Relaxed crystal structures

BaZnW2Te6 (Cmcm), relaxed in r2SCAN:
{"group": "Cmcm", "cell": {"a": 11.116, "b": 18.335, "c": 6.412}, "sites": [["Ba", "4c", 0, 0.2187, 0.25], ["Zn", "4c", 0, 0.9754, 0.25], ["W", "8e", 0.3751, 0, 0], ["Te", "4c", 0, 0.5974, 0.25], ["Te", "4c", 0, 0.8384, 0.25], ["Te", "8g", 0.172, 0.3827, 0.25], ["Te", "8g", 0.1877, 0.0595, 0.25]]}

BaZnW2Te6 (P-1), relaxed in r2SCAN:
{"group": "P-1", "cell": {"a": 7.011, "b": 6.412, "c": 14.525, "alpha": 79.39, "beta": 92.95, "gamma": 89.94}, "sites": [["W", "2i", 0.1282, 0.1735, 0.0073], ["W", "2i", 0.6247, 0.1741, 0.0066], ["Te", "2i", 0.8913, 0.0206, 0.1439], ["Te", "2i", 0.3919, 0.0194, 0.1458], ["Te", "2i", 0.1349, 0.5305, 0.1015], ["Te", "2i", 0.6355, 0.5295, 0.102], ["Ba", "2i", 0.8069, 0.56, 0.3505], ["Zn", "2i", 0.4992, 0.2216, 0.4994], ["Te", "2i", 0.2984, 0.5452, 0.3967], ["Te", "2i", 0.7275, 0.0428, 0.3956]]}

BaZnW2Te6 (P2), relaxed in r2SCAN:
{"group": "P2", "cell": {"a": 6.301, "b": 6.933, "c": 60.444, "beta": 84.48}, "sites": [["W", "2e", 0.4867, 0, 0.0649], ["W", "2e", 0.4867, 0.5, 0.0649], ["W", "2e", 1.1336, 0.25, 0.0616], ["W", "2e", 1.1336, 0.75, 0.0616], ["Te", "2e", 0.8593, 0, 0.0877], ["Te", "2e", 0.8592, 0.5, 0.0877], ["Te", "2e", 0.761, 0.25, 0.0387], ["Te", "2e", 0.761, 0.7501, 0.0387], ["Te", "2e", 0.3588, 0.2501, 0.0978], ["Te", "2e", 0.3588, 0.75, 0.0978], ["Te", "2e", 0.2615, 0, 0.0286], ["Te", "2e", 0.2615, 0.5, 0.0286], ["W", "2e", 0.1046, 0.2527, 0.1914], ["W", "2e", 0.1046, 0.7473, 0.1914], ["W", "2e", 0.7548, 0, 0.1877], ["W", "2e", 0.75, 0.5, 0.1884], ["Te", "2e", 0.4785, 0.2476, 0.214], ["Te", "2e", 0.4785, 0.7525, 0.214], ["Te", "2e", 0.3783, 0, 0.1652], ["Te", "2e", 0.3794, 0.5, 0.1652], ["Te", "2e", 0.9756, 0, 0.2242], ["Te", "2e", 0.9745, 0.5, 0.2246], ["Te", "2e", 0.881, 0.252, 0.1551], ["Te", "2e", 0.881, 0.748, 0.1551], ["Zn", "1b", 0, 0.105, 0.5], ["Zn", "1d", 0.5, 0.6028, 0.5], ["Te", "2e", 0.2296, 0.3544, 0.523], ["Te", "2e", 0.7281, 0.8529, 0.5231], ["Zn", "2e", 0.4419, 0.095, 0.5461], ["Zn", "2e", -0.0336, 0.6086, 0.5463], ["Te", "2e", 0.6843, 0.3559, 0.5677], ["Te", "2e", 0.1896, 0.8498, 0.5716], ["Zn", "2e", -0.1251, 0.0694, 0.5846], ["Te", "2e", 0.1651, 0.5004, 0.6455], ["Te", "2e", 0.6932, 1.0079, 0.625], ["Ba", "2e", 0.6832, 0.5104, 0.6216], ["Ba", "2e", 0.1714, 1.0008, 0.6466], ["Ba", "2e", 0.1181, 0.4999, 0.7028], ["Ba", "2e", 0.5885, 1, 0.7285], ["Te", "2e", 0.5997, 0.5, 0.7249], ["Te", "2e", 0.1145, 0.9998, 0.7039]]}

BaW2Te5 (P-1), relaxed in r2SCAN:
{"group": "P-1", "cell": {"a": 6.311, "b": 7.001, "c": 11.841, "alpha": 81.05, "beta": 102.14, "gamma": 90.04}, "sites": [["W", "2i", 0.1794, 0.1247, 0.0115], ["W", "2i", 0.1819, 0.6209, 0.0075], ["Te", "2i", 0.1503, 0.8255, 0.1811], ["Te", "2i", 0.1506, 0.3289, 0.1832], ["Te", "2i", 0.6241, 0.0892, 0.1274], ["Te", "2i", 0.6231, 0.5941, 0.1272], ["Ba", "2i", 0.7285, 0.7682, 0.4288], ["Te", "2i", 0.7256, 0.2615, 0.4523]]}

BaZnW2Te6 (P-1), relaxed in r2SCAN:
{"group": "P-1", "cell": {"a": 7.027, "b": 6.384, "c": 56.914, "alpha": 92.21, "beta": 87.32, "gamma": 89.96}, "sites": [["Zn", "2i", 0.849, -0.0789, 0.0601], ["Zn", "2i", 0.8437, 0.4689, 0.0566], ["Te", "2i", 0.6599, 0.1719, 0.0326], ["Te", "2i", 1.0876, 0.6987, 0.0317], ["Te", "2i", 1.0341, 0.2179, 0.0839], ["Te", "2i", 0.6056, 0.6909, 0.0849], ["Ba", "2i", 0.1923, 0.1967, 0.0174], ["Ba", "2i", 0.5003, 0.1929, 0.1], ["Ba", "2i", -0.113, 0.5883, 0.1343], ["Zn", "2i", 0.5481, 0.3164, 0.1763], ["Zn", "2i", 0.5446, 0.8684, 0.1746], ["Te", "2i", 0.3573, 0.5748, 0.149], ["Te", "2i", 0.7842, 0.0899, 0.1482], ["Te", "2i", 0.725, 0.6067, 0.201], ["Te", "2i", 0.2928, 0.0966, 0.2007], ["Ba", "2i", 0.2047, 0.6022, 0.213], ["W", "2i", 0.0749, 0.5056, 0.3029], ["W", "2i", 0.5763, 0.506, 0.3024], ["W", "2i", 0.8247, 0.1502, 0.2992], ["W", "2i", 0.3282, 0.1501, 0.2989], ["Te", "2i", 0.8114, 0.4214, 0.3373], ["Te", "2i", 0.3137, 0.4207, 0.3371], ["Te", "2i", 0.0881, 0.2352, 0.2647], ["Te", "2i", 0.59, 0.2344, 0.2642], ["Te", "2i", 0.0667, 0.9105, 0.3265], ["Te", "2i", 0.5659, 0.9091, 0.3265], ["Te", "2i", 0.8373, 0.7467, 0.2754], ["Te", "2i", 0.3354, 0.7461, 0.2753], ["W", "2i", 0.2746, 0.2877, 0.4354], ["W", "2i", 0.7746, 0.2877, 0.4354], ["W", "2i", 0.0259, 0.931, 0.4319], ["W", "2i", 0.5259, 0.931, 0.4319], ["Te", "2i", 0.0115, 0.2028, 0.4699], ["Te", "2i", 0.5116, 0.2029, 0.4699], ["Te", "2i", 0.2889, 0.0159, 0.3973], ["Te", "2i", 0.7889, 0.0159, 0.3973], ["Te", "2i", 0.2655, 0.691, 0.4592], ["Te", "2i", 0.7656, 0.691, 0.4592], ["Te", "2i", 0.0349, 0.5278, 0.408], ["Te", "2i", 0.5349, 0.5279, 0.408]]}

BaZnW2Te6 (P1), relaxed in r2SCAN:
{"group": "P1", "cell": {"a": 6.993, "b": 6.444, "c": 14.756, "alpha": 77.83, "beta": 97.07, "gamma": 90}, "sites": [["W", "1a", 0.125, 0.18, 0.0074], ["W", "1a", 0.6246, 0.1793, 0.0096], ["W", "1a", 0.873, 0.8328, 0.9945], ["W", "1a", 0.3693, 0.8316, 0.9946], ["Te", "1a", 0.9121, 0.0158, 0.1456], ["Te", "1a", 0.4091, 0.0155, 0.1459], ["Te", "1a", 0.0852, 0.9959, 0.8563], ["Te", "1a", 0.5861, 0.9967, 0.8583], ["Te", "1a", 0.1487, 0.5286, 0.1018], ["Te", "1a", 0.6494, 0.5305, 0.1033], ["Te", "1a", 0.8458, 0.4824, 0.9012], ["Te", "1a", 0.3473, 0.4822, 0.8997], ["Ba", "1a", 0.8262, 0.5446, 0.3683], ["Ba", "1a", 0.3954, 0.4684, 0.6353], ["Zn", "1a", 0.4149, 0.1566, 0.4534], ["Zn", "1a", -0.0601, 0.8575, 0.5491], ["Te", "1a", 0.3231, 0.5435, 0.3848], ["Te", "1a", 0.7243, 0.0354, 0.3974], ["Te", "1a", 0.8838, 0.4708, 0.6184], ["Te", "1a", 0.2784, -0.0218, 0.605]]}

BaZnW2Te6 (P-1), relaxed in r2SCAN:
{"group": "P-1", "cell": {"a": 7.008, "b": 6.435, "c": 58.101, "alpha": 92.73, "beta": 88.41, "gamma": 90.09}, "sites": [["Ba", "2i", 0.2217, 0.6566, 0.093], ["Te", "2i", 0.7317, 0.6452, 0.0915], ["Te", "2i", 0.344, 1.1506, 0.0884], ["Zn", "2i", 0.6704, 0.9982, 0.0747], ["Zn", "2i", 0.1803, 0.2197, 0.0503], ["Ba", "2i", 0.7478, 0.5696, 0.0288], ["Te", "2i", 0.2556, 0.5601, 0.0307], ["Te", "2i", 0.8555, 1.0757, 0.0372], ["Ba", "2i", 0.2162, 0.7958, 0.2154], ["Te", "2i", 0.7239, 0.8142, 0.2134], ["Te", "2i", 0.3265, 0.2895, 0.2052], ["Zn", "2i", 0.6599, 1.144, 0.1924], ["Zn", "2i", 0.1498, 0.3687, 0.1684], ["Ba", "2i", 0.7097, 0.7053, 0.1518], ["Te", "2i", 0.2197, 0.728, 0.1533], ["Te", "2i", 0.8353, 0.2115, 0.1537], ["W", "2i", 0.0431, 0.4824, 0.307], ["W", "2i", 0.5458, 0.4835, 0.3069], ["W", "2i", 0.7935, 0.1262, 0.3036], ["W", "2i", 0.2967, 0.1267, 0.3034], ["Te", "2i", 0.7861, 0.4003, 0.3409], ["Te", "2i", 0.287, 0.3998, 0.3407], ["Te", "2i", 0.0512, 0.2087, 0.2698], ["Te", "2i", 0.5545, 0.2112, 0.2696], ["Te", "2i", 0.039, 0.8882, 0.3302], ["Te", "2i", 0.5388, 0.888, 0.3303], ["Te", "2i", 0.8013, 0.7213, 0.2804], ["Te", "2i", 0.3002, 0.7219, 0.2803], ["W", "2i", 0.2645, 0.2796, 0.4368], ["W", "2i", 0.7643, 0.2796, 0.4368], ["W", "2i", 0.0153, 0.9226, 0.4334], ["W", "2i", 0.5152, 0.9226, 0.4334], ["Te", "2i", 0.0065, 0.1971, 0.4706], ["Te", "2i", 0.5065, 0.197, 0.4706], ["Te", "2i", 0.2732, 0.0052, 0.3996], ["Te", "2i", 0.7732, 0.005, 0.3996], ["Te", "2i", 0.259, 0.6839, 0.4601], ["Te", "2i", 0.759, 0.6839, 0.4601], ["Te", "2i", 0.0207, 0.5183, 0.4101], ["Te", "2i", 0.5206, 0.5184, 0.4101]]}

BaZnW2Te6 (C2/m), relaxed in r2SCAN:
{"group": "C2/m", "cell": {"a": 12.787, "b": 6.911, "c": 57.845, "beta": 96.04}, "sites": [["Ba", "4i", 0.038, 0, 0.1512], ["Ba", "4i", 0.1448, 0, 0.0319], ["Ba", "4i", 0.2508, 0, 0.9128], ["Ba", "4i", 0.3485, 0, 0.7917], ["Zn", "8j", 0.0529, 0.2708, 0.9404], ["Zn", "8j", 0.1573, 0.2681, 0.8213], ["W", "4i", 0.0098, 0, 0.3002], ["W", "4i", 0.1227, 0, 0.4357], ["W", "4i", 0.3773, 0, 0.5643], ["W", "4i", 0.4903, 0, 0.6993], ["W", "8j", 0.057, 0.25, 0.5676], ["W", "8j", 0.1893, 0.2508, 0.3039], ["Te", "4i", 0.0244, 0, 0.602], ["Te", "4i", 0.0275, 0, 0.0902], ["Te", "4i", 0.0779, 0, 0.7915], ["Te", "4i", 0.1334, 0, 0.9712], ["Te", "4i", 0.1557, 0, 0.3382], ["Te", "4i", 0.1695, 0, 0.5404], ["Te", "4i", 0.1996, 0, 0.7234], ["Te", "4i", 0.2167, 0, 0.2002], ["Te", "4i", 0.2416, 0, 0.8525], ["Te", "4i", 0.302, 0, 0.2769], ["Te", "4i", 0.3228, 0, 0.0812], ["Te", "4i", 0.3305, 0, 0.4596], ["Te", "4i", 0.3436, 0, 0.6616], ["Te", "4i", 0.4288, 0, 0.9621], ["Te", "4i", 0.4717, 0, 0.1587], ["Te", "4i", 0.4756, 0, 0.398], ["Te", "8j", 0.0435, 0.2521, 0.2662], ["Te", "8j", 0.09, 0.25, 0.4701], ["Te", "8j", 0.1027, 0.2489, 0.6723], ["Te", "8j", 0.2352, 0.25, 0.4086]]}

BaZnW2Te6 (P-1), relaxed in r2SCAN:
{"group": "P-1", "cell": {"a": 7.054, "b": 7.22, "c": 28.214, "alpha": 78.62, "beta": 88.86, "gamma": 61.08}, "sites": [["Ba", "2i", 0.1591, 0.2664, 0.1925], ["Ba", "2i", 0.2198, 0.3114, 0.9535], ["Zn", "2i", 0.2855, 0.7863, 0.0971], ["Zn", "2i", 0.3475, 0.8296, 0.9059], ["W", "2i", 0.2162, 0.5863, 0.3592], ["W", "2i", 0.2059, 0.0658, 0.6339], ["W", "2i", 0.2962, 0.9315, 0.3666], ["W", "2i", 0.2778, 0.4145, 0.6406], ["Te", "2i", 0.0351, 0.1963, 0.8554], ["Te", "2i", 0.1171, 0.2803, 0.4165], ["Te", "2i", 0.1197, 0.7689, 0.4378], ["Te", "2i", 0.1084, 0.2473, 0.7124], ["Te", "2i", 0.0998, 0.7629, 0.6899], ["Te", "2i", 0.2484, 0.7456, 0.0007], ["Te", "2i", 0.2867, 0.1611, 0.0804], ["Te", "2i", 0.3961, 0.7462, 0.2881], ["Te", "2i", 0.397, 0.2374, 0.3103], ["Te", "2i", 0.3805, 0.5625, 0.8525], ["Te", "2i", 0.3843, 0.7175, 0.5842], ["Te", "2i", 0.3785, 0.2314, 0.5621]]}
